Relaxed structures from a DFT study of interstitial H near the interface of HfO2 on Si(001)

They can include metastable forms and reference structures, such as a clean host or a free molecule. Learned potentials proposed many of the starting structures, and made any amorphous part.

A periodic cell (H5Hf39O90Si104, net moment 1 μB), relaxed in r2SCAN:
238
Lattice="10.8885 0 0 0 10.8885 0 -0.3885 -0.5417 31.6355" pbc="T T T"
O 1.322 9.335 0.148
O 1.204 4.143 0.252
Si 7.634 8.362 0.374
Si 0.16 10.472 0.408
Si 5.35 10.691 0.421
Si 2.41 3.06 0.541
Si 7.442 3.163 0.726
Si 5.828 4.96 0.724
Si 10.877 5.175 0.654
Si 2.385 8.207 0.684
Si 1.24 1.301 1.681
Si 9.322 9.46 1.687
Si 6.534 1.317 1.83
Si 9.309 4.005 1.917
Si 3.976 4.09 1.928
Si 6.699 6.779 1.894
Si 3.925 9.482 1.878
Si 1.144 6.731 1.972
Si 8.011 -0.038 3.107
Si 10.728 2.586 3.147
Si 2.554 0 3.179
Si 5.285 8.107 3.228
Si 10.627 8.135 3.2
Si 5.22 2.638 3.28
Si 2.59 5.426 3.276
Si 8.057 5.451 3.291
Si 9.357 1.282 4.542
Si 1.195 3.997 4.535
Si 1.159 9.504 4.522
Si 6.669 9.497 4.53
Si 3.88 1.296 4.631
Si 6.634 4.042 4.573
Si 3.918 6.785 4.628
Si 9.388 6.784 4.656
Si 5.295 -0.062 5.923
Si 10.702 -0.057 5.927
Si 8.009 2.667 5.909
Si 10.764 5.38 5.933
Si 2.523 8.149 5.923
Si 7.992 8.148 5.947
Si 2.53 2.675 5.957
Si 5.277 5.394 5.956
Si 1.167 1.309 7.295
Si 6.646 1.307 7.294
Si 3.908 4.033 7.318
Si 9.375 4.029 7.272
Si 1.211 6.752 7.313
Si 6.642 6.773 7.295
Si 3.916 9.479 7.28
Si 9.358 9.481 7.321
Si 2.556 -0.045 8.622
Si 8.024 5.406 8.617
Si 5.263 8.111 8.646
Si 7.995 -0.049 8.678
Si 5.281 2.663 8.662
Si 10.717 2.679 8.652
Si 2.565 5.398 8.691
Si 10.719 8.107 8.667
Si 3.889 1.299 10.014
Si 9.367 1.327 10.019
Si 1.186 4.024 10.039
Si 6.667 4.059 9.977
Si 9.365 6.731 10.031
Si 3.946 6.752 10.044
Si 1.222 9.479 9.994
Si 6.607 9.467 10.025
Si -0.126 -0.031 11.333
Si 8.023 2.727 11.345
Si 5.232 -0.059 11.376
Si 2.545 2.653 11.396
Si 5.315 5.368 11.377
Si 10.736 5.389 11.409
Si 2.575 8.126 11.363
Si 7.954 8.064 11.358
Si 6.583 1.405 12.623
Si 9.366 9.468 12.583
Si 3.95 3.999 12.726
Si 1.268 6.741 12.728
Si 1.19 1.301 12.795
Si 9.376 4.034 12.792
Si 6.639 6.696 12.804
Si 3.894 9.461 12.789
Si 8.001 0.025 13.775
Si 10.707 8.121 13.925
Si 5.275 2.657 14.121
Si 2.668 5.388 14.078
Si 5.233 8.05 14.126
Si 2.543 -0.054 14.171
Si -0.128 2.702 14.172
Si 8.011 5.341 14.197
Si 6.716 9.555 15.117
Si 9.221 1.291 15.298
Si 9.508 6.736 15.379
Si 1.122 9.398 15.401
Si 1.327 4.081 15.501
Si 3.963 1.263 15.554
Si 6.601 3.983 15.589
Si 3.943 6.69 15.631
Si 8.166 8.315 16.38
Si 10.342 10.585 16.519
Si 2.002 7.604 16.618
Si 5.557 -0.091 16.685
Si 0.365 5.858 16.691
Si 7.649 2.242 16.775
Si 2.924 2.955 16.854
Si 5.162 5.163 17.075
O 9.207 9.46 17.194
O 7.067 7.596 17.313
O 6.571 1.072 17.354
O 4.052 3.983 17.587
O 5.006 9.809 17.927
O 10.609 0.413 17.999
H 8.34 2.778 17.976
H 2.186 8.075 18.014
O -0.013 5.419 18.214
O 2.336 2.333 18.258
O 5.768 5.72 18.511
H 4.813 1.285 18.735
Hf 6.007 7.952 18.943
Hf 9.247 10.212 19.263
Hf 1.012 1.384 19.413
O 7.693 9.002 19.401
O 1.677 10.273 19.518
O 4.409 1.062 19.592
O 3.915 7.832 19.552
Hf 3.654 9.844 19.645
O 10.623 2.845 19.807
O 8.123 0.892 19.875
Hf 10.139 4.865 19.945
O 8.591 6.157 19.871
O 5.946 2.978 20.075
Hf 3.902 3.246 20.229
O 10.092 8.754 20.323
Hf 6.83 4.944 20.418
O 2.459 4.618 20.489
O 8.512 3.768 20.607
O 5.435 9.77 20.621
O 6.501 7.117 20.691
O 10.511 0.384 20.764
Hf 6.334 0.85 20.803
O 2.181 1.967 21.004
O 4.807 5.065 21.035
Hf 8.346 7.84 21.142
Hf 3.322 6.622 21.151
Hf 9.25 2.022 21.36
Hf 0.856 9.617 21.474
O 0.333 5.308 21.551
O 1.53 7.683 21.576
O 2.974 10.137 21.578
O 7.547 9.995 21.894
O 7.354 1.943 22.185
O 4.018 2.925 22.248
Hf 1.653 3.844 22.307
O 4.421 7.69 22.316
O 9.139 6.406 22.433
O 6.906 4.98 22.47
O 5.216 0.536 22.61
O -0.214 2.846 22.558
Hf 3.172 0.886 22.776
Hf 5.659 9.161 22.767
O 3.037 5.46 22.941
O 10.206 8.794 22.881
Hf 0.163 6.805 23.006
O 1.117 -0.187 23.234
Hf 5.029 4.559 23.224
O 7.393 8.006 23.197
O 9.25 0.769 23.392
O 2.024 2.3 23.681
Hf 8.603 9.775 23.708
Hf 7.84 6.039 24.015
Hf 0.201 1.499 24.103
Hf 6.791 1.525 24.1
O 0.868 5.066 24.06
O 1.653 7.754 24.347
O 6.02 3.287 24.371
O 6.637 10.395 24.433
O 3.32 -0.239 24.493
O 5.736 6.024 24.509
O 9.949 6.685 24.844
O 4.96 8.614 24.763
Hf 2.625 6.013 24.968
O 3.681 4.263 25.104
O 8.548 4.458 25.217
Hf 1.67 9.591 25.289
O 0.251 2.887 25.545
O 5.12 1.385 25.594
O 8.85 9.651 25.694
O 0.741 0.426 25.792
O 8.002 1.545 25.756
Hf 10.521 4.835 25.78
O 7.658 7.099 25.814
Hf 4.796 10.31 25.91
Hf 5.681 7.285 26.104
Hf 4.374 3.02 26.448
O 3.67 6.857 26.497
O 1.418 5.693 26.559
Hf 9.418 7.804 26.572
O 0.351 8.742 26.721
O 3.06 9.52 26.792
Hf 7.805 3.313 26.857
O 5.949 4.207 26.898
O 6.23 9.221 27.054
Hf 8.018 -0.118 27.322
Hf 0.485 1.854 27.372
O 2.506 2.722 27.364
O 9.784 3.417 27.359
O 9.889 6.026 27.513
O 4.504 0.345 27.949
O 9.826 0.526 27.865
O 7.101 1.712 28.017
Hf 2.366 6.701 28.145
O 6.136 6.75 28.108
O 8.909 8.932 28.211
O 1.441 0.248 28.551
O 7.836 4.34 28.746
O 3.69 5.298 28.682
Hf -0.063 9.75 28.707
O 4.747 2.966 28.767
Hf 3.131 9.961 28.832
Hf 5.869 4.909 28.894
Hf 10.098 4.658 29.031
O 1.638 8.495 29
O 0.53 3.003 29.099
O 6.937 -0.434 29.196
Hf 2.504 3.644 29.184
O 1.211 5.399 29.189
O 4.348 8.417 29.203
Hf 6.343 8.49 29.197
Hf 5.651 1.183 29.298
O 7.48 7.346 30.473
O 10.217 10.257 30.524
O 4.415 -0.061 30.625
O 2.787 2.419 30.736
O 5.364 4.865 30.8
H 7.244 2.287 30.871
O 9.78 5.126 30.922
H 2.647 6.992 31.157
O 6.071 8.995 31.546

A periodic cell (H5Hf39O90Si104, net moment 1 μB), relaxed in r2SCAN:
238
Lattice="10.8885 0 0 0 10.8885 0 -0.3885 -0.5417 31.6355" pbc="T T T"
O 1.337 9.355 0.146
O 1.209 4.161 0.247
Si 7.643 8.374 0.382
Si 0.163 10.479 0.406
Si 5.36 10.699 0.419
Si 2.406 3.069 0.547
Si 10.874 5.186 0.644
Si 7.445 3.176 0.729
Si 5.83 4.971 0.722
Si 2.393 8.22 0.686
Si 1.235 1.315 1.683
Si 9.327 9.476 1.694
Si 6.535 1.332 1.833
Si 9.311 4.023 1.918
Si 3.976 4.106 1.927
Si 6.697 6.793 1.894
Si 3.931 9.499 1.878
Si 1.139 6.748 1.966
Si 8.016 -0.018 3.11
Si 2.558 0.019 3.178
Si 10.73 2.607 3.151
Si 5.289 8.127 3.231
Si 10.632 8.153 3.204
Si 5.223 2.658 3.282
Si 2.589 5.446 3.272
Si 8.059 5.471 3.292
Si 9.358 1.306 4.545
Si 1.197 4.021 4.537
Si 1.163 9.527 4.523
Si 6.672 9.52 4.533
Si 3.88 1.32 4.633
Si 6.635 4.066 4.574
Si 3.917 6.809 4.626
Si 9.387 6.807 4.659
Si 5.299 -0.035 5.927
Si 10.706 -0.031 5.928
Si 8.013 2.695 5.911
Si 10.766 5.407 5.936
Si 2.527 8.175 5.925
Si 2.533 2.701 5.961
Si 5.278 5.423 5.955
Si 7.996 8.175 5.952
Si 1.169 1.337 7.299
Si 6.649 1.34 7.296
Si 3.911 4.065 7.321
Si 9.377 4.058 7.275
Si 1.213 6.783 7.315
Si 6.641 6.803 7.299
Si 3.918 9.508 7.283
Si 9.361 9.513 7.324
Si 2.558 -0.015 8.627
Si 8.025 5.438 8.619
Si 8.001 -0.012 8.681
Si 5.287 2.7 8.664
Si 10.721 2.712 8.657
Si 2.569 5.433 8.694
Si 5.264 8.146 8.653
Si 10.723 8.141 8.669
Si 3.894 1.337 10.01
Si 9.37 1.365 10.027
Si 1.19 4.06 10.041
Si 6.668 4.1 9.986
Si 9.367 6.767 10.028
Si 1.223 9.511 10.004
Si 6.61 9.509 10.026
Si 3.945 6.79 10.052
Si -0.121 0.008 11.343
Si 5.236 -0.012 11.377
Si 2.557 2.693 11.393
Si 8.026 2.769 11.351
Si 5.318 5.414 11.389
Si 10.739 5.43 11.407
Si 7.958 8.105 11.352
Si 2.575 8.161 11.379
Si 6.582 1.454 12.631
Si 9.364 9.504 12.585
Si 3.953 4.039 12.733
Si 1.265 6.77 12.744
Si 1.209 1.344 12.793
Si 9.379 4.084 12.793
Si 6.641 6.757 12.808
Si 3.899 9.512 12.789
Si 7.99 0.056 13.773
Si 10.705 8.162 13.932
Si 5.283 2.713 14.137
Si 2.667 5.413 14.097
Si 5.239 8.118 14.134
Si 2.561 -0.002 14.182
Si -0.105 2.755 14.155
Si 8.015 5.402 14.192
Si 9.253 1.33 15.248
Si 6.692 9.637 15.157
Si 9.494 6.794 15.397
Si 1.134 9.441 15.394
Si 1.325 4.103 15.536
Si 3.975 1.322 15.58
Si 6.604 4.068 15.593
Si 3.941 6.752 15.615
Si 8.149 8.381 16.394
Si 10.361 -0.25 16.495
Si 2.003 7.651 16.619
Si 7.713 2.32 16.699
Si 0.365 5.905 16.689
Si 5.575 0.023 16.76
Si 2.942 2.992 16.902
Si 5.149 5.263 17.079
O 9.216 9.527 17.18
O 6.637 1.186 17.342
O 7.067 7.715 17.374
O 4.031 4.089 17.559
H 8.421 2.855 17.899
O 10.637 0.477 17.971
H 2.198 8.115 18.013
O 5.053 9.918 18.013
O 0.008 5.458 18.218
O 2.473 2.335 18.359
O 5.729 5.869 18.51
H 6.399 2.668 18.981
Hf 5.966 8.022 19.002
Hf 9.259 10.259 19.225
Hf 0.999 1.416 19.424
O 7.67 9.112 19.453
O 1.681 10.318 19.533
O 5.968 3.262 19.608
O 3.87 7.872 19.579
Hf 3.667 9.986 19.697
O 8.097 0.922 19.846
O 10.598 2.873 19.791
O 8.615 6.233 19.836
Hf 10.127 4.891 19.923
O 4.53 1.01 20.005
Hf 3.922 3.125 20.191
O 10.117 8.775 20.239
Hf 6.853 5.092 20.402
O 2.472 4.503 20.47
O 8.469 3.814 20.569
O 10.482 0.409 20.749
O 6.542 7.166 20.745
O 5.398 9.543 20.708
Hf 6.37 0.482 20.871
O 2.138 1.943 21.04
O 4.823 4.994 20.996
Hf 3.295 6.56 21.093
Hf 8.429 7.889 21.164
Hf 9.171 2.049 21.325
O 0.347 5.287 21.517
Hf 0.842 9.587 21.455
O 1.508 7.647 21.562
O 2.93 10.072 21.632
O 7.549 9.919 21.915
O 7.247 1.895 22.094
O 4.144 2.817 22.208
Hf 1.62 3.787 22.266
O 6.895 4.984 22.449
O 9.127 6.347 22.402
O 4.388 7.529 22.352
O -0.261 2.814 22.547
O 5.259 0.347 22.708
Hf 3.236 0.85 22.74
O 10.109 8.723 22.77
Hf 5.637 8.967 22.83
O 3.02 5.357 22.903
Hf 0.15 6.761 22.993
Hf 5.039 4.504 23.199
O 1.021 -0.292 23.264
O 7.415 7.964 23.255
O 9.162 0.768 23.392
O 2.025 2.234 23.634
Hf 8.592 9.747 23.761
O 0.849 5.023 24.034
Hf 7.838 5.996 24.017
Hf 0.188 1.45 24.068
Hf 6.792 1.469 24.061
O 6.095 3.26 24.332
O 1.633 7.706 24.33
O 3.284 -0.258 24.496
O 5.733 5.985 24.509
O 6.687 10.334 24.519
O 9.934 6.651 24.827
O 4.929 8.57 24.767
Hf 2.623 5.955 24.928
O 3.692 4.204 25.084
O 8.55 4.417 25.197
Hf 1.656 9.554 25.277
O 5.107 1.369 25.549
O 0.253 2.837 25.518
O 8.917 9.607 25.708
O 0.712 0.381 25.782
O 7.994 1.502 25.752
Hf 10.517 4.78 25.758
O 7.653 7.048 25.835
Hf 4.793 10.291 25.893
Hf 5.674 7.234 26.122
Hf 4.346 2.971 26.456
O 1.415 5.631 26.521
O 3.655 6.804 26.471
Hf 9.422 7.746 26.583
O 0.366 8.669 26.734
Hf 7.783 3.272 26.822
O 3.065 9.477 26.781
O 5.923 4.167 26.883
O 6.218 9.176 27.045
Hf 8.007 -0.146 27.303
O 9.767 3.361 27.332
Hf 0.465 1.807 27.355
O 2.482 2.684 27.361
O 9.892 5.965 27.496
O 4.497 0.33 27.918
O 9.813 0.479 27.864
O 7.091 1.685 28.002
Hf 2.327 6.652 28.107
O 6.118 6.713 28.116
O 8.899 8.881 28.211
O 1.431 0.206 28.535
O 7.822 4.305 28.724
O 3.662 5.267 28.669
Hf -0.07 9.71 28.709
O 4.729 2.936 28.765
Hf 3.129 9.918 28.807
Hf 5.849 4.866 28.884
Hf 10.065 4.6 29.018
O 1.647 8.453 28.996
O 0.502 2.956 29.092
O 6.937 -0.456 29.174
Hf 2.471 3.613 29.18
O 1.183 5.356 29.161
O 4.379 8.425 29.225
Hf 6.365 8.465 29.193
Hf 5.641 1.154 29.282
O 7.497 7.346 30.488
O 10.211 10.241 30.518
O 4.428 -0.053 30.623
O 2.774 2.41 30.74
O 5.366 4.859 30.793
H 7.244 2.296 30.875
O 9.772 5.109 30.904
H 2.654 6.999 31.163
O 6.087 9.008 31.551

A periodic cell (H5Hf39O90Si104, charge -1), relaxed in r2SCAN:
238
Lattice="10.8885 0 0 0 10.8885 0 -0.3885 -0.5417 31.6355" pbc="T T T"
O 1.333 9.344 0.149
O 1.211 4.155 0.246
Si 7.638 8.364 0.39
Si 0.162 10.472 0.415
Si 5.352 10.687 0.426
Si 2.405 3.063 0.558
Si 7.439 3.167 0.74
Si 5.827 4.964 0.732
Si 10.875 5.179 0.653
Si 2.388 8.212 0.701
Si 1.234 1.308 1.693
Si 9.323 9.468 1.7
Si 6.528 1.32 1.84
Si 9.31 4.016 1.926
Si 3.974 4.099 1.938
Si 6.694 6.785 1.904
Si 3.926 9.491 1.891
Si 1.135 6.739 1.98
Si 8.013 -0.026 3.118
Si 2.555 0.014 3.19
Si 10.727 2.599 3.16
Si 5.286 8.118 3.241
Si 10.626 8.146 3.214
Si 5.219 2.648 3.291
Si 2.588 5.439 3.284
Si 8.059 5.464 3.301
Si 1.195 4.012 4.549
Si 1.159 9.519 4.536
Si 6.67 9.512 4.544
Si 3.877 1.313 4.649
Si 9.356 1.297 4.557
Si 6.634 4.057 4.584
Si 3.915 6.8 4.641
Si 9.384 6.799 4.673
Si 5.296 -0.042 5.936
Si 10.702 -0.037 5.939
Si 8.014 2.685 5.92
Si 10.765 5.4 5.945
Si 2.526 8.167 5.934
Si 2.531 2.693 5.973
Si 5.278 5.416 5.965
Si 7.994 8.167 5.962
Si 1.166 1.328 7.311
Si 6.649 1.332 7.307
Si 9.377 4.049 7.286
Si 3.911 4.057 7.332
Si 1.213 6.775 7.326
Si 6.641 6.796 7.311
Si 3.917 9.499 7.294
Si 9.359 9.505 7.336
Si 2.558 -0.024 8.634
Si 8.028 5.432 8.626
Si 7.999 -0.019 8.688
Si 5.287 2.691 8.67
Si 10.718 2.703 8.665
Si 2.57 5.427 8.701
Si 5.263 8.137 8.66
Si 10.723 8.132 8.676
Si 3.894 1.328 10.018
Si 9.368 1.357 10.037
Si 1.189 4.054 10.049
Si 6.668 4.094 9.992
Si 9.37 6.759 10.039
Si 1.222 9.503 10.013
Si 6.609 9.502 10.035
Si 3.945 6.782 10.063
Si -0.123 0 11.346
Si 5.235 -0.018 11.38
Si 2.557 2.685 11.395
Si 8.025 2.763 11.355
Si 5.32 5.407 11.392
Si 10.743 5.425 11.413
Si 7.961 8.098 11.354
Si 2.575 8.151 11.385
Si 6.578 1.449 12.634
Si 9.364 9.497 12.591
Si 3.957 4.027 12.735
Si 1.209 1.336 12.796
Si 9.382 4.077 12.798
Si 6.646 6.749 12.811
Si 1.272 6.758 12.756
Si 3.899 9.505 12.795
Si 7.99 0.053 13.764
Si 10.706 8.152 13.924
Si 5.28 2.703 14.136
Si 2.676 5.401 14.094
Si 5.243 8.109 14.132
Si 2.56 -0.009 14.181
Si -0.102 2.747 14.156
Si 8.018 5.396 14.191
Si 9.249 1.324 15.245
Si 6.691 9.638 15.152
Si 9.5 6.789 15.393
Si 1.128 9.434 15.386
Si 1.332 4.1 15.537
Si 3.974 1.313 15.583
Si 6.603 4.058 15.588
Si 3.948 6.738 15.614
Si 8.153 8.378 16.373
Si 10.36 -0.257 16.477
Si 2.008 7.646 16.601
Si 7.71 2.312 16.689
Si 0.374 5.906 16.675
Si 5.578 0.018 16.751
Si 2.948 2.989 16.895
Si 5.155 5.25 17.07
O 9.217 9.521 17.177
O 6.634 1.183 17.35
O 7.08 7.71 17.371
O 4.042 4.075 17.579
H 8.418 2.854 17.888
O 10.644 0.467 17.963
H 2.219 8.126 17.99
O 5.06 9.91 18.015
O 0.008 5.455 18.209
O 2.476 2.335 18.363
O 5.745 5.856 18.506
H 6.375 2.672 18.95
Hf 5.974 8.016 18.983
Hf 9.262 10.25 19.21
Hf 0.998 1.405 19.409
O 7.672 9.106 19.455
O 1.685 10.312 19.534
O 5.971 3.239 19.62
O 3.876 7.865 19.58
Hf 3.671 9.976 19.687
O 8.102 0.912 19.843
O 10.601 2.867 19.788
O 8.621 6.23 19.84
Hf 10.133 4.887 19.908
O 4.52 1.005 20.008
Hf 3.913 3.123 20.162
O 10.117 8.771 20.238
Hf 6.852 5.089 20.387
O 2.47 4.506 20.465
O 8.471 3.811 20.557
O 10.485 0.404 20.745
O 6.543 7.161 20.736
O 5.398 9.546 20.71
Hf 6.369 0.487 20.862
O 2.134 1.942 21.033
O 4.823 4.993 20.986
Hf 3.3 6.558 21.087
Hf 8.427 7.884 21.156
Hf 9.175 2.048 21.311
O 0.344 5.279 21.515
Hf 0.843 9.585 21.451
O 1.508 7.642 21.561
O 2.93 10.069 21.63
O 7.544 9.919 21.92
O 7.256 1.892 22.09
O 4.136 2.821 22.193
Hf 1.623 3.78 22.256
O 6.894 4.983 22.441
O 9.127 6.344 22.408
O 4.391 7.524 22.352
O -0.26 2.806 22.544
O 5.263 0.356 22.706
Hf 3.241 0.854 22.724
O 10.107 8.717 22.77
Hf 5.636 8.969 22.825
O 3.021 5.352 22.902
Hf 0.151 6.754 22.989
Hf 5.039 4.499 23.186
O 1.016 -0.302 23.266
O 7.41 7.958 23.253
O 9.159 0.762 23.402
O 2.027 2.228 23.629
Hf 8.591 9.739 23.757
O 0.85 5.018 24.034
Hf 7.836 5.99 24.013
Hf 0.19 1.446 24.064
Hf 6.799 1.464 24.055
O 6.092 3.251 24.316
O 1.637 7.7 24.329
O 3.29 -0.259 24.488
O 5.733 5.976 24.51
O 6.682 10.33 24.517
O 9.937 6.645 24.829
O 4.93 8.564 24.767
Hf 2.624 5.948 24.926
O 3.692 4.196 25.086
O 8.549 4.412 25.201
Hf 1.66 9.552 25.27
O 0.253 2.832 25.516
O 5.111 1.367 25.557
O 8.909 9.601 25.708
O 0.719 0.38 25.781
O 7.99 1.496 25.758
Hf 10.518 4.777 25.759
O 7.654 7.043 25.832
Hf 4.794 10.288 25.891
Hf 5.676 7.229 26.12
Hf 4.346 2.966 26.46
O 1.417 5.627 26.523
O 3.657 6.797 26.471
Hf 9.426 7.743 26.581
O 0.365 8.671 26.724
Hf 7.787 3.264 26.828
O 3.066 9.478 26.778
O 5.928 4.154 26.886
O 6.216 9.17 27.047
Hf 8.007 -0.155 27.308
O 9.771 3.358 27.333
Hf 0.467 1.802 27.354
O 2.483 2.677 27.366
O 9.894 5.963 27.499
O 4.501 0.322 27.924
O 9.814 0.474 27.864
O 7.097 1.676 28.014
Hf 2.337 6.647 28.111
O 6.119 6.703 28.117
O 8.905 8.877 28.212
O 1.433 0.201 28.536
O 7.826 4.298 28.727
O 3.667 5.255 28.67
Hf -0.069 9.705 28.713
O 4.733 2.926 28.771
Hf 3.13 9.915 28.808
Hf 5.852 4.857 28.891
Hf 10.07 4.597 29.023
O 1.644 8.447 28.991
O 0.503 2.95 29.094
O 6.936 -0.47 29.178
Hf 2.472 3.605 29.188
O 1.188 5.35 29.162
O 4.364 8.402 29.212
Hf 6.354 8.454 29.202
Hf 5.644 1.145 29.293
O 7.491 7.338 30.49
O 10.217 10.235 30.521
O 4.422 -0.073 30.619
O 2.773 2.403 30.746
O 5.371 4.85 30.797
H 7.228 2.288 30.88
O 9.779 5.102 30.906
H 2.648 6.993 31.175
O 6.076 8.993 31.546

A periodic cell (H5Hf39O90Si104, charge +1), relaxed in HSE06:
238
Lattice="10.8885 0 0 0 10.8885 0 -0.3885 -0.5417 31.6355" pbc="T T T"
O 1.335 9.364 0.177
O 1.197 4.154 0.285
Si 7.64 8.387 0.402
Si 0.164 10.488 0.419
Si 5.363 10.708 0.437
Si 2.401 3.075 0.566
Si 5.829 4.973 0.743
Si 10.871 5.19 0.658
Si 2.388 8.23 0.71
Si 7.442 3.184 0.765
Si 1.231 1.321 1.697
Si 9.326 9.487 1.705
Si 6.532 1.337 1.855
Si 9.307 4.034 1.935
Si 3.972 4.111 1.94
Si 6.692 6.801 1.905
Si 3.928 9.51 1.892
Si 1.133 6.752 1.977
Si 8.014 -0.011 3.118
Si 2.554 0.027 3.186
Si 10.726 2.613 3.157
Si 5.283 8.134 3.236
Si 10.625 8.159 3.208
Si 5.216 2.663 3.289
Si 2.585 5.452 3.278
Si 8.053 5.481 3.298
Si 9.353 1.314 4.546
Si 1.192 4.026 4.535
Si 1.157 9.532 4.52
Si 6.667 9.525 4.532
Si 3.874 1.326 4.637
Si 6.629 4.072 4.57
Si 3.911 6.816 4.625
Si 9.381 6.814 4.66
Si 5.294 -0.031 5.92
Si 10.701 -0.026 5.921
Si 8.005 2.701 5.903
Si 5.271 5.427 5.947
Si 10.76 5.411 5.928
Si 2.519 8.181 5.918
Si 7.988 8.181 5.947
Si 2.526 2.708 5.956
Si 1.162 1.343 7.285
Si 6.643 1.346 7.283
Si 3.904 4.07 7.308
Si 9.368 4.063 7.261
Si 1.205 6.788 7.302
Si 6.632 6.807 7.284
Si 3.91 9.513 7.269
Si 9.354 9.518 7.311
Si 2.552 -0.01 8.61
Si 5.279 2.705 8.648
Si 10.712 2.716 8.638
Si 8.014 5.441 8.602
Si 5.255 8.15 8.634
Si 7.994 -0.007 8.665
Si 2.561 5.437 8.678
Si 10.715 8.146 8.652
Si 3.888 1.341 9.989
Si 9.364 1.37 10.005
Si 1.181 4.062 10.018
Si 6.659 4.101 9.966
Si 3.937 6.794 10.03
Si 9.355 6.771 10.003
Si 1.215 9.517 9.98
Si 6.601 9.511 10.002
Si -0.127 0.012 11.324
Si 8.02 2.771 11.332
Si 7.946 8.107 11.331
Si 5.23 -0.011 11.358
Si 2.546 2.695 11.371
Si 5.307 5.417 11.368
Si 10.724 5.43 11.383
Si 2.567 8.169 11.356
Si 6.58 1.452 12.609
Si 9.352 9.508 12.557
Si 3.935 4.047 12.707
Si 1.244 6.783 12.708
Si 1.201 1.348 12.771
Si 9.367 4.087 12.771
Si 6.629 6.76 12.784
Si 3.888 9.516 12.766
Si 7.981 0.054 13.775
Si 10.691 8.169 13.926
Si 5.273 2.721 14.119
Si -0.117 2.757 14.136
Si 2.643 5.421 14.078
Si 5.227 8.121 14.114
Si 2.554 0 14.169
Si 8.003 5.405 14.176
Si 6.686 9.623 15.15
Si 9.256 1.331 15.24
Si 9.479 6.794 15.386
Si 1.13 9.44 15.384
Si 1.311 4.1 15.512
Si 3.969 1.326 15.558
Si 6.593 4.075 15.575
Si 3.923 6.758 15.584
Si 8.142 8.382 16.41
Si 10.357 -0.251 16.512
Si 1.989 7.642 16.613
Si 7.7 2.323 16.688
Si 0.346 5.891 16.688
Si 5.563 0.02 16.756
Si 2.931 2.991 16.89
Si 5.132 5.276 17.068
O 9.208 9.53 17.177
O 6.633 1.182 17.304
O 7.05 7.732 17.375
O 4.012 4.103 17.498
H 8.399 2.851 17.892
O 10.631 0.47 17.977
H 2.187 8.081 18.013
O 5.041 9.934 18.006
O -0.008 5.452 18.208
O 2.456 2.331 18.328
O 5.694 5.888 18.49
H 6.418 2.681 19.018
Hf 5.962 8.024 19.024
Hf 9.259 10.261 19.245
Hf 1.008 1.424 19.438
O 7.682 9.099 19.459
O 1.689 10.329 19.534
O 5.964 3.295 19.602
O 3.867 7.891 19.584
Hf 3.675 10.002 19.72
O 10.597 2.873 19.794
O 8.092 0.918 19.861
Hf 10.127 4.888 19.935
O 8.618 6.224 19.853
O 4.551 1.02 20.02
Hf 3.939 3.129 20.25
O 10.117 8.782 20.256
Hf 6.863 5.09 20.441
O 2.488 4.509 20.494
O 8.477 3.811 20.583
O 10.486 0.413 20.746
O 6.548 7.156 20.744
O 5.412 9.542 20.708
Hf 6.376 0.475 20.903
O 2.154 1.956 21.038
O 4.834 4.994 21.026
Hf 3.303 6.57 21.117
Hf 8.43 7.891 21.179
Hf 9.177 2.045 21.342
O 0.348 5.292 21.523
Hf 0.846 9.59 21.465
O 1.514 7.651 21.575
O 2.932 10.079 21.634
O 7.558 9.912 21.925
O 7.257 1.885 22.121
O 4.153 2.815 22.241
Hf 1.619 3.802 22.287
O 9.134 6.359 22.416
O 4.396 7.542 22.362
O -0.255 2.816 22.55
O 6.906 4.978 22.474
O 5.254 0.335 22.721
Hf 3.224 0.842 22.768
O 10.124 8.733 22.784
O 3.027 5.371 22.918
Hf 5.644 8.974 22.86
Hf 0.153 6.77 23.008
Hf 5.044 4.515 23.232
O 1.048 -0.269 23.257
O 7.426 7.968 23.261
O 9.185 0.761 23.397
O 2.025 2.244 23.636
Hf 8.597 9.75 23.775
O 0.857 5.033 24.044
Hf 7.852 6 24.039
Hf 0.194 1.457 24.079
Hf 6.781 1.471 24.091
O 1.631 7.713 24.344
O 6.081 3.259 24.362
O 3.291 -0.263 24.513
O 5.754 5.991 24.525
O 6.696 10.332 24.516
O 9.938 6.649 24.839
O 4.943 8.571 24.787
Hf 2.623 5.966 24.944
O 3.704 4.223 25.093
O 8.56 4.419 25.219
Hf 1.661 9.556 25.299
O 0.26 2.839 25.53
O 5.108 1.361 25.57
O 8.92 9.603 25.72
O 0.719 0.385 25.781
O 7.989 1.501 25.764
Hf 10.525 4.781 25.774
O 7.664 7.053 25.848
Hf 4.795 10.286 25.918
Hf 5.688 7.233 26.144
Hf 4.361 2.982 26.459
O 1.424 5.64 26.534
O 3.661 6.809 26.482
Hf 9.433 7.748 26.597
O 0.369 8.681 26.746
Hf 7.8 3.272 26.848
O 3.07 9.482 26.795
O 5.939 4.16 26.907
O 6.221 9.168 27.059
Hf 8.028 -0.148 27.323
O 9.786 3.369 27.345
Hf 0.484 1.808 27.364
O 2.502 2.687 27.367
O 9.907 5.966 27.508
O 4.514 0.314 27.937
O 9.832 0.481 27.874
O 7.114 1.679 28.023
Hf 2.343 6.648 28.122
O 6.125 6.709 28.136
O 8.919 8.889 28.22
O 1.444 0.204 28.543
O 7.834 4.301 28.735
O 3.678 5.258 28.676
Hf -0.057 9.714 28.721
O 4.742 2.925 28.776
Hf 3.137 9.918 28.821
Hf 5.859 4.858 28.903
Hf 10.086 4.602 29.03
O 1.658 8.452 29.001
O 0.522 2.96 29.093
O 6.948 -0.464 29.182
Hf 2.489 3.609 29.19
O 1.204 5.35 29.174
O 4.382 8.426 29.241
Hf 6.363 8.465 29.207
Hf 5.659 1.146 29.291
O 7.492 7.361 30.512
O 10.226 10.249 30.532
O 4.444 -0.046 30.642
O 2.768 2.422 30.765
O 5.373 4.839 30.812
H 7.25 2.304 30.914
O 9.784 5.106 30.915
H 2.651 7.012 31.19
O 6.088 9.018 31.582
